Relaxed structures: Ge/Si on Si0.03Ge0.97(001)

Each layer is strained to the substrate's lattice, and an alloy is one quasirandom cell.

Bulk Si, strained in its (001) plane (Si4), relaxed in r2SCAN+rVV10:
{"group": "I4_1/amd", "origin": 2, "cell": {"a": 3.991, "c": 5.269}, "sites": [["Si", "4a", 0, 0.25, 0.875]]}

A superlattice of the two layers (Ge12Si12), relaxed in r2SCAN:
24
Lattice="3.9909 0 0 0 3.9909 0 0 0 32.7749" pbc="T T T"
Ge 0 0 0.69
Ge 1.995 0 2.112
Ge 1.995 1.995 3.527
Ge 0 1.995 4.943
Ge 0 0 6.358
Ge 1.995 0 7.775
Ge 1.995 1.995 9.192
Ge 0 1.995 10.608
Ge 0 0 12.025
Ge 1.995 0 13.441
Ge 1.995 1.995 14.856
Ge 0 1.995 16.277
Si 0 0 17.638
Si 1.995 0 18.948
Si 1.995 1.995 20.264
Si 0 1.995 21.58
Si 0 0 22.896
Si 1.995 0 24.213
Si 1.995 1.995 25.529
Si 0 1.995 26.845
Si 0 0 28.161
Si 1.996 0 29.478
Si 1.996 1.996 30.794
Si 0 1.996 32.103
